Relaxed structures from a DFT study of gaseous AlMe(PH3); name: methyl(phosphine)aluminium

They can include metastable forms and fragments. An ion may have rearranged or come apart. Learned potentials proposed many of the starting structures.

The neutral form of AlMe(PH3) (1 Al, 1 C, 6 H and 1 P atoms, singlet), relaxed in ωB97X-D3(BJ):
9
pbc="F F F"
Al -0.231 -1.13 -1.731
C 1.397 -0.516 -0.715
H 2.302 -0.843 -1.243
H 1.466 0.576 -0.617
H 1.453 -0.933 0.3
P -1.485 0.378 0.586
H -1.117 1.741 0.547
H -0.967 0.129 1.876
H -2.818 0.597 0.997

The cation of AlMe(PH3) (1 Al, 1 C, 6 H and 1 P atoms, charge +1, doublet), relaxed in ωB97X-D3(BJ):
9
pbc="F F F"
Al -0.247 -1.139 -0.727
C 1.578 -0.501 -0.857
H 2.195 -1.141 -1.488
H 1.579 0.512 -1.274
H 2.02 -0.461 0.145
P -1.527 0.425 0.773
H -0.95 1.647 1.156
H -1.871 -0.155 2.004
H -2.777 0.811 0.268

The anion of AlMe(PH3) (1 Al, 1 C, 6 H and 1 P atoms, charge -1, doublet), relaxed in ωB97X-D3(BJ):
9
pbc="F F F"
Al 1.536 -0.447 -0.633
C -0.173 0.104 -1.672
H -1.009 -0.595 -1.527
H 0.049 0.115 -2.748
H -0.532 1.11 -1.409
P 0.27 -0.152 1.485
H -0.882 -0.879 1.966
H 1.045 -0.354 2.646
H -0.305 1.099 1.891
